Relaxed surfaces of Na2IrO4 (Pbca)

Miller indices refer to the conventional cell with roughly a = 5.4 Å, b = 5.4 Å, c = 12.0 Å. A slab's termination, or an adsorbate's site, needn't be the most stable one. Unless it was free, the lattice is the bulk crystal's, which may come from another functional.

A (001) slab (4 Ir, 8 Na and 16 O atoms), relaxed in r2SCAN:
28
Lattice="5.2529 0 0 0 5.2479 0 0 0 24.9678" pbc="T T F"
Na 2.8 2.686 7.461
Na 0.174 5.186 7.461
O 5.182 2.883 7.551
O 2.556 4.989 7.551
O 4.303 0.944 9.142
O 1.676 1.68 9.142
Ir 2.626 0.001 9.413
Ir 5.252 2.623 9.413
O 3.572 3.567 9.681
O 0.945 4.305 9.681
O 2.687 0.266 11.277
O 0.061 2.358 11.277
Na 5.093 0.025 11.426
Na 2.467 2.599 11.426
Na 5.093 2.649 13.542
Na 2.467 5.223 13.542
O 2.687 2.89 13.691
O 0.061 4.982 13.691
O 3.572 0.943 15.287
O 0.946 1.681 15.287
Ir 2.626 2.625 15.555
Ir 0 5.247 15.555
O 4.303 3.568 15.826
O 1.677 4.304 15.826
O 5.183 0.259 17.417
O 2.556 2.365 17.417
Na 2.801 0.062 17.507
Na 0.175 2.562 17.507
